Relaxed point defects in LiAsNa2 (P63/mmc)

Each is one defect in a periodic cell, named by the atoms that it adds and removes. Nearby atoms may have rearranged, and its site needn't be the most stable one. Unless it was free, the lattice is the bulk crystal's, which may come from another functional.

One As vacancy (As13Li14Na28, charge +3), relaxed in r2SCAN:
55
Lattice="-4.6672 0 9.1089 -7.0007 -4.0419 -9.1089 -2.3336 -12.1257 0" pbc="T T T"
As -7.004 -9.45 -6.83
Li -7.027 -4.457 -6.835
Na -7.009 -6.846 -5.268
Na -9.312 -10.474 -5.225
Na -4.395 -2.853 -5.214
Na -6.926 -9.465 -3.719
Na -9.311 -5.448 -3.745
Na -4.75 -5.419 -3.709
Na -9.327 -13.477 -3.558
As -11.668 -14.815 -2.278
Li -11.647 -12.105 -2.279
Li -6.957 -12.118 -2.266
As -9.311 -10.794 -2.309
Li -9.327 -8.099 -2.329
As -7.024 -6.751 -2.278
Li -7.017 -4.051 -2.262
Li -2.343 -4.047 -2.276
As -4.68 -2.697 -2.289
As -4.633 -10.776 -2.243
Li -4.669 -8.064 -2.236
Na -11.602 -9.458 -0.847
Na -6.996 -9.357 -0.836
Na -9.409 -5.458 -0.848
Na -4.742 -5.396 -0.805
Na -2.297 -1.398 -0.824
Na -9.292 -13.413 -0.748
Na -11.399 -14.993 0.662
Na -4.947 -10.934 0.666
Na -9.237 -10.701 0.707
Na -11.682 -6.848 0.704
Na -7.114 -6.685 0.708
Na -2.323 -6.41 0.667
Na -4.65 -2.697 0.739
As -9.362 -13.504 2.279
Li -7.085 -12.175 2.274
Li -11.292 -11.922 2.272
As -6.97 -9.426 2.277
Li -9.351 -8.085 2.287
Li -5.03 -7.859 2.273
As -9.355 -5.352 2.273
As -4.618 -5.389 2.279
Li -6.931 -4.09 2.271
Li -2.338 -3.956 2.287
As -2.352 -1.304 2.275
Na -9.226 -10.743 3.849
Na -7.104 -6.654 3.842
Na -4.662 -2.697 3.815
Na -4.945 -10.941 3.894
Na -7.009 -9.329 5.33
Na -9.298 -13.44 5.378
Na -4.725 -5.388 5.357
Li -6.986 -12.135 6.819
As -4.675 -2.725 6.809
As -7.013 -6.74 6.868
Na -6.983 -9.436 8.128

One interstitial As atom (As15Li14Na28, charge +1), loosely relaxed in r2SCAN:
57
Lattice="-4.6672 0 9.1089 -7.0007 -4.0419 -9.1089 -2.3336 -12.1257 0" pbc="T T T"
Li -7.013 -3.978 -7.077
As -6.953 -9.387 -6.774
Li -7.019 -12.095 -6.693
As -9.36 -13.349 -6.579
Na -6.882 -6.676 -5.413
Na -4.797 -2.779 -5.34
Na -9.329 -10.74 -5.248
Na -9.216 -5.625 -3.869
Na -7.023 -9.394 -3.785
Na -4.648 -5.412 -3.764
Na -9.241 -13.405 -3.699
Li -9.335 -8.189 -2.309
Li -4.629 -8.061 -2.277
As -6.98 -6.812 -2.278
As -11.839 -14.909 -2.219
Li -11.661 -12.114 -2.202
As -9.258 -10.851 -2.186
As -4.48 -10.84 -2.221
Li -6.972 -4.174 -2.196
As -4.715 -2.762 -2.239
Li -6.965 -12.23 -2.12
Na -11.624 -9.441 -0.792
Na -9.453 -5.495 -0.819
Na -2.16 -1.437 -0.821
Na -9.307 -13.509 -0.663
Na -7.026 -9.409 -0.689
Na -4.646 -5.432 -0.746
Na -2.424 -8.878 -0.377
Na -11.65 -6.72 0.741
Na -6.978 -6.707 0.796
Na -4.599 -2.708 0.786
Na -11.735 -14.738 0.867
Na -9.342 -10.797 0.852
Na -4.644 -10.736 0.876
Na -2.287 -6.454 0.951
As -9.307 -5.372 2.231
As -9.348 -13.461 2.3
Li -6.99 -12.144 2.28
As -6.976 -9.423 2.334
Li -9.306 -8.082 2.274
As -4.664 -5.367 2.269
Li -7.022 -4.023 2.254
As -2.321 -1.33 2.258
Li -4.658 -8.043 2.375
Li -2.309 -3.965 2.389
Na -7.017 -6.715 3.75
Na -4.712 -2.758 3.719
Na -9.254 -10.795 3.78
Na -4.652 -10.812 3.797
Na -4.681 -5.489 5.273
Na -7.159 -1.573 5.253
Na -6.971 -9.36 5.424
Li -7.004 -12.581 6.172
As -4.667 -2.947 6.634
Li -6.984 -4.134 6.806
As -6.985 -6.74 6.867
As -6.971 -11.466 8.224

One interstitial As atom (As15Li14Na28, charge +3), relaxed in r2SCAN:
57
Lattice="-4.6672 0 9.1089 -7.0007 -4.0419 -9.1089 -2.3336 -12.1257 0" pbc="T T T"
As -9.394 -13.354 -6.896
Li -7.098 -12.07 -6.929
As -7.014 -9.397 -6.879
Li -7.057 -3.91 -6.876
Na -7.166 -14.624 -5.31
Na -9.258 -10.809 -5.302
Na -7.089 -6.792 -5.295
Na -9.442 -13.449 -3.764
Na -7.017 -9.426 -3.777
Na -9.251 -5.296 -3.75
Na -4.729 -5.334 -3.704
Li -7.009 -12.123 -2.351
As -4.678 -10.763 -2.357
Li -4.687 -8.047 -2.37
As -11.698 -14.786 -2.299
Li -11.693 -12.105 -2.29
As -9.357 -10.788 -2.314
Li -9.324 -8.053 -2.315
As -7.01 -6.731 -2.322
As -4.64 -2.665 -2.349
Li -7.001 -3.998 -2.179
Li -2.329 -4 -2.204
Na -9.335 -13.511 -0.86
Na -6.996 -9.493 -0.895
Na -2.44 -9.354 -0.898
Na -2.254 -1.244 -0.87
Na -11.651 -9.414 -0.835
Na -9.296 -5.329 -0.844
Na -4.745 -5.348 -0.836
Na -11.869 -14.661 0.626
Na -7.03 -6.917 0.636
Na -4.469 -2.572 0.623
Na -9.338 -10.768 0.67
Na -4.673 -10.744 0.69
Na -11.714 -6.737 0.655
Na -2.332 -6.699 0.657
As -7.014 -3.993 1.309
Li -6.911 -12.12 2.214
As -7.052 -9.486 2.209
Li -9.331 -8.167 2.17
Li -4.75 -8.127 2.211
Li -2.315 -3.979 2.217
As -2.236 -1.306 2.231
As -9.318 -13.726 2.27
As -9.064 -5.163 2.283
As -4.933 -5.222 2.288
Na -4.686 -10.748 3.749
Na -9.364 -10.661 3.788
Na -7.049 -6.957 3.804
Li -6.988 -4.074 3.839
Na -4.449 -2.569 3.801
Na -7 -9.49 5.333
Na -9.304 -13.415 5.384
Na -4.642 -5.396 5.401
Li -6.973 -12.09 6.79
As -7.031 -6.674 6.752
As -4.659 -2.679 6.768

One interstitial As atom (As15Li14Na28, charge -1), loosely relaxed in r2SCAN:
57
Lattice="-4.6672 0 9.1089 -7.0007 -4.0419 -9.1089 -2.3336 -12.1257 0" pbc="T T T"
Na -6.971 -6.664 -8.283
As -9.299 -13.367 -8.007
Li -7.2 -12.258 -6.837
As -6.993 -9.398 -6.81
Li -6.975 -3.822 -6.78
As -9.314 -13.536 -5.672
Na -6.944 -6.674 -5.346
Na -9.304 -10.763 -5.201
Na -4.523 -2.769 -5.169
Na -6.974 -9.42 -3.784
Na -4.61 -5.423 -3.781
Na -9.274 -5.445 -3.748
Na -9.302 -13.479 -3.146
As -4.683 -10.836 -2.43
As -11.624 -14.938 -2.254
Li -6.942 -12.135 -2.297
Li -4.647 -8.092 -2.273
As -6.953 -6.775 -2.274
Li -6.95 -4.087 -2.301
Li -11.644 -12.123 -2.245
Li -9.286 -8.102 -2.211
As -9.305 -10.753 -2.112
As -4.588 -2.751 -2.101
Na -6.98 -9.464 -0.787
Na -9.264 -5.435 -0.75
Na -4.657 -5.405 -0.771
Na -2.294 -1.381 -0.757
Na -11.602 -9.413 -0.746
Na -9.275 -13.504 -0.507
Na -4.671 -10.812 0.649
Na -2.302 -6.578 0.645
Na -11.649 -14.899 0.71
Na -9.358 -10.762 0.848
Na -6.896 -6.799 0.79
Na -4.566 -2.743 0.866
As -6.977 -9.466 2.208
Li -6.99 -12.144 2.276
Li -4.43 -8.205 2.263
Li -9.299 -8.087 2.289
As -9.27 -5.39 2.276
As -4.59 -5.386 2.303
Li -6.959 -4.06 2.271
Li -2.286 -4.04 2.342
As -2.305 -1.333 2.299
As -9.304 -13.52 2.353
Na -9.443 -10.886 3.731
Na -6.893 -6.707 3.696
Na -4.637 -2.707 3.817
Na -4.718 -10.865 3.894
Na -7.083 -9.408 5.061
Na -9.289 -13.504 5.375
Na -4.627 -5.402 5.363
As -6.975 -6.722 6.675
Li -6.939 -12.192 6.843
Li -6.959 -4.071 6.849
As -4.624 -2.729 6.865
Na -6.971 -9.501 7.703

One interstitial As atom (As15Li14Na28, charge -3), loosely relaxed in r2SCAN:
57
Lattice="-4.6672 0 9.1089 -7.0007 -4.0419 -9.1089 -2.3336 -12.1257 0" pbc="T T T"
Na -6.987 -6.664 -8.326
As -7.006 -9.363 -6.887
Li -7.018 -12.09 -6.758
Li -7.01 -4.031 -6.789
As -9.291 -13.263 -6.609
Na -9.314 -10.683 -5.285
Na -7.021 -6.664 -5.306
Na -4.694 -2.699 -5.302
Na -9.271 -13.378 -3.774
Na -7.016 -9.364 -3.849
Na -9.412 -5.395 -3.731
Na -4.616 -5.427 -3.702
As -4.777 -10.717 -2.564
As -11.489 -14.741 -2.526
Li -6.968 -12.1 -2.365
Li -4.65 -8.112 -2.387
Li -6.976 -4.006 -2.393
Li -11.629 -12.153 -2.323
Li -9.352 -8.088 -2.326
As -9.307 -10.758 -2.222
As -7.012 -6.718 -2.227
As -4.616 -2.705 -2.236
Na -9.331 -13.494 -0.801
Na -11.675 -9.416 -0.809
Na -6.957 -9.428 -0.824
Na -4.666 -5.405 -0.772
Na -9.361 -5.318 -0.771
Na -2.239 -1.357 -0.777
As -11.651 -4.043 -0.001
Na -11.736 -14.813 0.795
Na -4.617 -10.85 0.765
Na -9.327 -10.764 0.773
Na -2.3 -6.759 0.814
Na -7.029 -6.74 0.824
Na -4.66 -2.678 0.803
As -9.369 -13.466 2.239
As -6.972 -9.455 2.224
As -4.675 -5.414 2.221
Li -4.631 -8.082 2.323
Li -2.352 -4.017 2.315
Li -7.005 -12.166 2.383
Li -9.333 -8.065 2.394
Li -7.014 -4.072 2.374
As -2.492 -1.431 2.525
As -9.205 -5.459 2.569
Na -9.357 -10.752 3.71
Na -4.567 -10.774 3.718
Na -6.967 -6.809 3.843
Na -4.701 -2.792 3.774
Na -9.298 -13.472 5.306
Na -6.962 -9.512 5.31
Na -4.67 -5.481 5.286
As -4.693 -2.906 6.609
Li -6.977 -12.148 6.789
Li -6.965 -4.081 6.762
As -6.975 -6.811 6.89
Na -6.987 -9.514 8.33

One interstitial As atom (As15Li14Na28, charge +2, atomic moments summing to 0.5 μB), relaxed in r2SCAN:
57
Lattice="-4.6672 0 9.1089 -7.0007 -4.0419 -9.1089 -2.3336 -12.1257 0" pbc="T T T"
Na -6.993 -6.72 -8.315
Li -7.009 -4.024 -7.033
As -6.962 -9.399 -6.778
As -9.344 -13.397 -6.681
Li -7.011 -12.106 -6.739
Na -6.877 -6.704 -5.389
Na -4.77 -2.781 -5.359
Na -9.346 -10.756 -5.287
Na -9.211 -13.403 -3.753
Na -7.063 -9.388 -3.796
Na -9.183 -5.622 -3.841
Na -4.648 -5.391 -3.761
Li -9.312 -8.159 -2.255
Li -4.613 -8.03 -2.263
As -6.966 -6.819 -2.25
Li -2.346 -4.099 -2.253
As -11.911 -14.924 -2.199
Li -11.665 -12.064 -2.217
As -4.42 -10.851 -2.2
As -9.283 -10.831 -2.217
Li -6.954 -4.165 -2.179
As -4.732 -2.735 -2.224
Li -6.995 -12.203 -2.125
Na -9.348 -5.525 -0.754
Na -2.28 -1.467 -0.751
Na -9.315 -13.49 -0.662
Na -11.628 -9.429 -0.743
Na -7.022 -9.409 -0.675
Na -4.641 -5.422 -0.727
Na -2.369 -8.967 -0.472
Na -9.343 -10.793 0.846
Na -6.954 -6.721 0.828
Na -4.647 -2.725 0.827
Na -11.69 -14.803 0.87
Na -4.643 -10.76 0.876
Na -2.305 -6.509 0.926
As -9.344 -13.465 2.329
Li -6.999 -12.142 2.273
As -6.973 -9.43 2.332
Li -9.302 -8.084 2.28
Li -4.662 -8.061 2.35
As -9.302 -5.384 2.254
As -4.653 -5.368 2.308
Li -7.014 -4.037 2.282
As -2.337 -1.338 2.303
Li -2.313 -3.986 2.383
Na -9.282 -10.774 3.747
Na -4.703 -2.748 3.727
Na -4.65 -10.812 3.766
Na -6.997 -6.684 3.759
Na -9.537 -13.667 5.274
Na -4.671 -5.44 5.316
Na -6.969 -9.309 5.365
Li -7.014 -12.451 5.865
As -4.672 -2.802 6.719
As -6.972 -6.709 6.872
As -6.979 -11.664 8.139

One interstitial As atom (As15Li14Na28, charge -2, atomic moments summing to 0.5 μB), relaxed in r2SCAN:
57
Lattice="-4.6672 0 9.1089 -7.0007 -4.0419 -9.1089 -2.3336 -12.1257 0" pbc="T T T"
As -6.983 -9.354 -6.896
Li -7.005 -12.084 -6.744
Li -6.899 -3.958 -6.747
As -9.283 -13.285 -6.582
Na -9.315 -10.689 -5.283
Na -6.983 -6.67 -5.337
Na -4.661 -2.686 -5.256
Na -7.024 -9.369 -3.848
Na -9.386 -5.407 -3.761
Na -9.32 -13.402 -3.715
Na -4.637 -5.422 -3.697
As -4.799 -10.727 -2.54
As -11.607 -14.806 -2.362
Li -6.994 -12.097 -2.368
Li -4.681 -8.113 -2.379
Li -11.67 -12.153 -2.261
Li -9.368 -8.1 -2.336
Li -6.994 -4.033 -2.32
As -9.345 -10.771 -2.222
As -7.03 -6.725 -2.233
As -4.647 -2.709 -2.232
Na -9.331 -13.48 -0.777
Na -2.367 -9.471 -0.759
Na -11.697 -9.416 -0.828
Na -6.995 -9.427 -0.836
Na -9.345 -5.375 -0.763
Na -4.661 -5.428 -0.761
Na -2.272 -1.369 -0.848
As -11.657 -4.044 0.001
Na -4.635 -10.789 0.757
Na -9.335 -10.744 0.762
Na -2.292 -6.754 0.825
Na -11.596 -6.701 0.762
Na -6.994 -6.742 0.84
Na -4.659 -2.686 0.774
Na -11.695 -14.815 0.855
As -9.336 -13.463 2.235
As -6.953 -9.448 2.233
As -4.64 -5.399 2.221
Li -6.987 -12.137 2.316
Li -4.615 -8.072 2.334
Li -2.313 -4.017 2.257
Li -9.299 -8.062 2.383
Li -6.986 -4.075 2.374
As -2.374 -1.365 2.362
As -9.181 -5.447 2.543
Na -9.346 -10.757 3.698
Na -4.657 -2.764 3.722
Na -4.589 -10.763 3.765
Na -6.95 -6.806 3.845
Na -9.319 -13.487 5.267
Na -7 -9.51 5.331
Na -4.68 -5.478 5.283
As -4.699 -2.887 6.584
Li -7.083 -12.214 6.749
Li -6.981 -4.089 6.745
As -7 -6.819 6.895

As in place of one Na atom (As15Li14Na27, charge +2), loosely relaxed in r2SCAN:
56
Lattice="-4.6672 0 9.1089 -7.0007 -4.0419 -9.1089 -2.3336 -12.1257 0" pbc="T T T"
Na -7.009 -6.765 -8.293
As -9.335 -13.471 -7.08
As -6.993 -9.447 -6.854
Li -7.023 -4.071 -6.923
Na -9.333 -11.034 -5.384
Na -6.996 -6.75 -5.379
Na -7.235 -14.701 -5.334
Na -6.993 -9.456 -3.852
Na -4.676 -5.398 -3.861
Na -9.299 -5.329 -3.874
As -9.338 -13.483 -3.31
Li -4.666 -8.069 -2.369
Li -9.336 -7.926 -2.364
As -11.423 -14.682 -2.299
Li -11.727 -12.076 -2.262
As -9.33 -11.056 -2.305
As -4.637 -10.788 -2.306
As -7.032 -6.772 -2.305
As -4.878 -2.601 -2.25
Li -6.922 -12.097 -2.248
Li -6.988 -4.127 -2.243
Na -11.697 -9.427 -0.752
Na -6.882 -9.386 -0.764
Na -2.412 -9.348 -0.834
Na -4.681 -5.468 -0.766
Na -9.336 -5.442 -0.733
Na -2.303 -1.342 -0.721
Na -9.301 -13.484 -0.441
Na -4.676 -10.806 0.777
Na -7.025 -6.704 0.799
Na -2.32 -6.692 0.777
Na -11.672 -14.836 0.852
Na -9.282 -10.745 0.865
Na -4.645 -2.731 0.905
Li -4.687 -8.07 2.142
Li -11.657 -12.122 2.198
As -6.985 -9.417 2.246
Li -6.969 -12.11 2.339
Li -9.338 -8.08 2.28
As -9.351 -5.366 2.26
As -4.657 -5.391 2.261
Li -2.333 -4.092 2.322
As -2.334 -1.343 2.279
As -9.342 -13.468 2.365
Li -7.046 -4.025 2.352
Na -4.472 -10.619 3.72
Na -6.992 -6.736 3.711
Na -9.338 -10.784 3.764
Na -4.667 -2.693 3.781
Na -7.003 -9.395 5.23
Na -4.65 -5.439 5.225
Na -9.384 -13.476 5.291
Li -6.88 -4.109 6.733
Li -7.129 -12.191 6.773
As -7.007 -6.696 6.771
As -4.662 -2.697 6.828

As in place of one Na atom (As15Li14Na27, charge -2), relaxed in r2SCAN:
56
Lattice="-4.6672 0 9.1089 -7.0007 -4.0419 -9.1089 -2.3336 -12.1257 0" pbc="T T T"
Na -6.972 -6.644 -8.324
As -9.327 -13.459 -7.476
As -7.041 -9.411 -6.76
Li -6.984 -3.865 -6.653
Li -7.199 -12.196 -6.641
Na -7.012 -6.738 -5.303
Na -9.333 -10.603 -5.132
Na -4.52 -2.749 -5.144
As -9.306 -13.424 -5.007
Na -6.954 -9.439 -3.666
Na -4.74 -5.422 -3.693
Na -9.317 -5.444 -3.635
Li -10.966 -12.535 -2.997
Li -6.973 -3.253 -2.983
Li -7.589 -12.448 -2.907
As -4.61 -10.765 -2.31
As -11.711 -14.919 -2.182
Li -4.659 -8.093 -2.174
As -7.013 -6.853 -2.241
Li -2.358 -4.027 -2.166
As -9.371 -10.687 -2.096
Li -9.337 -8.102 -2.11
As -4.578 -2.728 -2.104
Na -9.335 -13.475 -0.778
Na -7.003 -9.69 -0.777
Na -4.903 -5.273 -0.816
Na -2.462 -1.251 -0.753
Na -11.732 -9.591 -0.734
Na -9.102 -5.337 -0.738
Na -4.647 -10.752 0.719
Na -11.612 -14.857 0.796
Na -6.883 -6.932 0.818
Na -2.482 -6.641 0.753
Na -9.428 -10.821 0.875
Na -4.667 -2.68 0.871
Li -7.017 -12.136 2.332
As -7 -9.476 2.346
Li -9.353 -8.094 2.326
As -9.312 -5.386 2.342
Li -6.993 -4.082 2.326
Li -2.335 -4.006 2.299
As -9.334 -13.496 2.359
As -4.666 -5.383 2.368
As -2.336 -1.316 2.357
Li -4.495 -8.189 2.533
Na -9.369 -10.807 3.817
Na -7.014 -6.721 3.81
Na -4.738 -10.864 3.94
Na -4.67 -2.703 3.876
Na -7.037 -9.419 5.336
Na -9.295 -13.431 5.465
Na -4.732 -5.411 5.482
As -7.108 -6.653 6.787
As -4.67 -2.701 6.919
Li -6.974 -12.114 7.012
Na -6.709 -9.213 8.068

As in place of one Na atom (As15Li14Na27, charge +1, atomic moments summing to 0.4 μB), loosely relaxed in r2SCAN:
56
Lattice="-4.6672 0 9.1089 -7.0007 -4.0419 -9.1089 -2.3336 -12.1257 0" pbc="T T T"
Na -7.022 -6.776 -8.312
As -9.327 -13.468 -7.193
Li -7.021 -4.064 -6.977
As -6.989 -9.446 -6.853
Na -6.986 -6.718 -5.372
Na -7.351 -14.64 -5.282
Na -9.332 -11.169 -5.311
Na -4.657 -5.364 -3.861
Na -9.308 -5.325 -3.856
Na -7.023 -9.443 -3.846
As -9.387 -13.554 -3.137
Li -4.667 -8.071 -2.387
As -11.553 -14.78 -2.286
Li -11.675 -12.095 -2.265
Li -6.976 -12.099 -2.269
As -9.325 -10.858 -2.253
As -4.669 -10.79 -2.329
Li -9.338 -7.976 -2.34
As -7.017 -6.744 -2.306
Li -6.979 -4.108 -2.238
As -4.76 -2.677 -2.224
Na -11.674 -9.434 -0.773
Na -6.919 -9.377 -0.782
Na -4.663 -5.458 -0.775
Na -9.344 -5.429 -0.763
Na -2.323 -1.348 -0.751
Na -9.275 -13.443 -0.43
Na -11.662 -14.85 0.832
Na -4.686 -10.8 0.757
Na -7.037 -6.679 0.783
Na -2.321 -6.69 0.775
Na -9.27 -10.714 0.859
Na -4.625 -2.744 0.891
Li -11.661 -12.123 2.142
Li -4.676 -8.071 2.096
As -6.976 -9.406 2.246
Li -9.336 -8.071 2.291
As -9.356 -5.364 2.257
As -4.662 -5.391 2.266
As -2.326 -1.344 2.278
As -9.342 -13.463 2.375
Li -6.949 -12.095 2.358
Li -2.328 -4.119 2.355
Li -7.065 -4.012 2.373
Na -6.973 -6.74 3.715
Na -9.358 -10.794 3.765
Na -4.353 -10.583 3.76
Na -4.667 -2.685 3.785
Na -6.994 -9.432 5.217
Na -4.623 -5.428 5.243
Na -9.407 -13.504 5.303
Li -6.9 -4.122 6.75
Li -7.109 -12.175 6.76
As -6.99 -6.721 6.76
As -4.673 -2.68 6.826
Na -7.064 -9.378 8.205

As in place of one Na atom (As15Li14Na27, charge -1, atomic moments summing to 0.5 μB), loosely relaxed in r2SCAN:
56
Lattice="-4.6672 0 9.1089 -7.0007 -4.0419 -9.1089 -2.3336 -12.1257 0" pbc="T T T"
As -9.28 -13.489 -7.15
Li -7.02 -12.11 -6.801
As -7.015 -9.426 -6.824
Li -6.99 -4.065 -6.822
Na -6.978 -6.743 -5.325
Na -9.321 -10.503 -5.214
Na -4.823 -2.606 -5.154
As -9.634 -13.227 -4.719
Na -6.93 -9.408 -3.721
Na -9.313 -5.455 -3.687
Na -4.596 -5.403 -3.727
Li -11.432 -12.255 -2.747
Li -7.336 -12.34 -2.677
Li -6.966 -3.667 -2.622
As -4.651 -10.8 -2.287
As -6.971 -6.764 -2.271
As -11.744 -14.909 -2.16
As -9.316 -10.671 -2.168
Li -9.302 -8.066 -2.186
Li -4.637 -8.083 -2.245
Li -2.301 -4.067 -2.15
As -4.549 -2.773 -2.127
Na -9.376 -13.444 -0.968
Na -11.667 -9.57 -0.77
Na -6.971 -9.577 -0.796
Na -4.786 -5.338 -0.793
Na -2.425 -1.286 -0.756
Na -9.183 -5.364 -0.736
Na -11.548 -14.861 0.834
Na -9.326 -10.801 0.82
Na -4.664 -10.715 0.778
Na -6.898 -6.849 0.833
Na -11.636 -6.732 0.758
Na -2.455 -6.691 0.765
Na -4.733 -2.697 0.813
Li -2.344 -3.99 2.227
As -9.348 -13.472 2.335
Li -7.019 -12.137 2.276
As -6.99 -9.462 2.311
Li -9.328 -8.106 2.31
As -9.319 -5.391 2.334
As -4.66 -5.365 2.328
As -2.324 -1.315 2.305
Li -7.022 -4.053 2.393
Li -4.537 -8.152 2.632
Na -9.325 -10.819 3.808
Na -6.98 -6.762 3.8
Na -4.63 -2.675 3.814
Na -4.796 -10.905 3.901
Na -7.043 -9.45 5.344
Na -9.298 -13.538 5.407
Na -4.701 -5.346 5.394
As -6.977 -6.763 6.81
Li -7.006 -12.163 6.921
As -4.64 -2.714 6.885
Na -6.886 -9.37 8.208

As in place of one Li atom (As15Li13Na28, charge -2), loosely relaxed in r2SCAN:
56
Lattice="-4.6672 0 9.1089 -7.0007 -4.0419 -9.1089 -2.3336 -12.1257 0" pbc="T T T"
As -6.878 -9.307 -6.93
As -9.122 -13.054 -6.509
Na -6.938 -6.089 -5.725
Na -9.176 -10.576 -5.212
Na -4.782 -2.717 -5.241
Na -6.861 -9.067 -3.995
Na -9.476 -13.399 -3.666
Na -4.638 -5.46 -3.726
Na -9.48 -5.241 -3.674
As -4.807 -10.706 -2.515
Li -7.072 -12.056 -2.438
Li -9.391 -8.036 -2.385
Li -4.595 -8.12 -2.316
As -7.035 -6.662 -2.281
As -9.391 -10.765 -2.213
Li -7.013 -4.028 -2.208
As -4.716 -2.72 -2.25
As -11.693 -14.863 -2.064
Li -11.752 -12.191 -2.109
Na -7.147 -9.292 -0.981
Na -2.435 -1.499 -0.863
Na -11.665 -9.485 -0.832
Na -4.616 -5.422 -0.759
Na -9.453 -13.507 -0.64
Na -9.293 -5.364 -0.583
Na -2.467 -9.575 -0.513
Na -5.141 -10.808 0.378
Na -11.514 -6.896 0.562
Na -9.256 -10.733 0.779
Na -4.777 -2.74 0.755
Na -6.857 -6.748 0.882
Na -2.226 -6.716 0.868
As -0.652 -0.275 0.928
Na -12.018 -15.03 1.107
Li -2.239 -4.047 2.21
As -2.54 -1.473 2.157
As -9.288 -13.457 2.334
As -6.884 -9.471 2.258
Li -9.238 -8.031 2.348
As -4.56 -5.361 2.278
Li -7.018 -12.124 2.355
Li -11.55 -12.04 2.36
Li -4.502 -8.058 2.388
Li -6.917 -4.061 2.419
As -8.935 -5.496 2.515
Na -4.11 -10.943 3.177
Na -9.299 -10.717 3.713
Na -4.635 -2.776 3.764
Na -6.899 -6.917 3.907
Na -9.306 -13.424 5.288
Na -4.676 -5.49 5.311
Na -6.842 -9.745 5.374
Li -7.003 -4.095 6.738
As -4.705 -2.815 6.666
As -7 -6.818 6.928
Li -7.179 -12.255 7.38

As in place of one Li atom (As15Li13Na28, charge -4), loosely relaxed in r2SCAN:
56
Lattice="-4.6672 0 9.1089 -7.0007 -4.0419 -9.1089 -2.3336 -12.1257 0" pbc="T T T"
As -6.93 -3.986 -8.603
As -6.984 -9.296 -6.861
Li -7.048 -12.014 -6.665
As -9.316 -13.016 -6.572
Na -5.265 -3.042 -5.857
Na -7.057 -6.193 -5.582
Na -9.318 -10.52 -5.226
Na -6.967 -9.166 -3.881
Na -9.213 -13.312 -3.764
Na -9.526 -5.409 -3.666
Na -4.555 -5.406 -3.682
As -11.444 -14.775 -2.503
As -4.754 -10.723 -2.487
Li -4.6 -8.109 -2.413
Li -6.947 -4.008 -2.353
Li -11.64 -12.187 -2.283
Li -6.95 -12.051 -2.322
As -9.305 -10.719 -2.184
Li -9.36 -8.046 -2.23
As -7.012 -6.683 -2.199
Li -2.321 -4.078 -2.218
As -4.626 -2.711 -2.169
Na -9.25 -13.458 -0.811
Na -11.676 -9.467 -0.755
Na -6.939 -9.41 -0.824
Na -2.504 -9.508 -0.668
Na -4.698 -5.433 -0.71
Na -9.278 -5.179 -0.591
Na -2.2 -1.38 -0.602
Na -11.718 -14.494 0.581
Na -11.521 -6.72 0.732
Na -4.719 -10.928 0.844
Na -9.313 -10.755 0.805
Na -6.991 -6.817 0.902
Na -2.314 -6.667 0.876
Na -4.75 -2.713 0.867
As -9.47 -13.464 2.234
As -6.954 -9.538 2.237
As -4.706 -5.409 2.272
Li -2.386 -3.979 2.339
Li -7.074 -12.202 2.438
Li -4.634 -8.09 2.387
Li -7.072 -4.11 2.409
Li -9.309 -8.123 2.464
As -9.042 -5.653 2.618
As -2.701 -1.511 2.559
Na -4.094 -11.043 3.563
Na -9.38 -10.771 3.747
Na -4.852 -2.832 3.846
Na -6.893 -6.958 3.925
Na -9.481 -13.548 5.311
Na -6.837 -9.756 5.274
Na -4.714 -5.467 5.361
As -4.74 -2.887 6.745
As -6.964 -6.84 6.956
Li -7.024 -12.201 7.19

As in place of one Li atom (As15Li13Na28, charge -1, atomic moments summing to 0.5 μB), loosely relaxed in r2SCAN:
56
Lattice="-4.6672 0 9.1089 -7.0007 -4.0419 -9.1089 -2.3336 -12.1257 0" pbc="T T T"
As -7.487 -4.381 -6.855
As -9.3 -13.122 -6.835
As -6.931 -9.358 -6.837
Na -6.887 -6.698 -5.356
Na -4.966 -2.851 -5.437
Na -9.298 -10.654 -5.335
Na -9.327 -5.398 -3.868
Na -9.312 -13.377 -3.794
Na -6.965 -9.426 -3.775
Na -4.587 -5.399 -3.834
Li -6.989 -4.037 -2.432
As -11.684 -14.825 -2.297
Li -11.659 -12.112 -2.28
As -9.328 -10.768 -2.257
As -4.667 -10.786 -2.285
Li -9.305 -8.065 -2.281
Li -4.641 -8.078 -2.304
As -6.973 -6.754 -2.321
Li -2.324 -4.013 -2.265
As -4.694 -2.704 -2.314
Li -7.004 -12.14 -2.215
Na -9.455 -13.557 -0.755
Na -6.975 -9.455 -0.782
Na -11.637 -9.405 -0.779
Na -9.241 -5.373 -0.806
Na -4.671 -5.369 -0.832
Na -2.252 -1.325 -0.69
Na -6.89 -6.777 0.743
Na -4.773 -2.724 0.714
Na -9.319 -10.795 0.776
Na -4.554 -10.715 0.791
Na -11.5 -6.701 0.765
Na -2.31 -6.627 0.758
Na -11.978 -14.976 0.856
As -9.026 -5.529 2.243
As -9.393 -13.468 2.271
Li -11.648 -12.08 2.272
Li -7.061 -12.129 2.267
As -6.927 -9.475 2.277
Li -9.224 -8.109 2.271
Li -4.614 -8.016 2.271
As -4.649 -5.332 2.262
Li -2.318 -4.058 2.251
Li -6.992 -4.031 2.252
As -2.667 -1.542 2.268
Na -9.327 -10.782 3.768
Na -4.53 -10.745 3.753
Na -6.885 -6.766 3.762
Na -4.788 -2.722 3.801
Na -9.466 -13.495 5.312
Na -6.976 -9.468 5.325
Na -4.655 -5.369 5.347
As -6.979 -6.728 6.815
As -4.662 -2.703 6.828
Li -6.996 -12.138 6.857
Na -6.99 -9.372 8.336
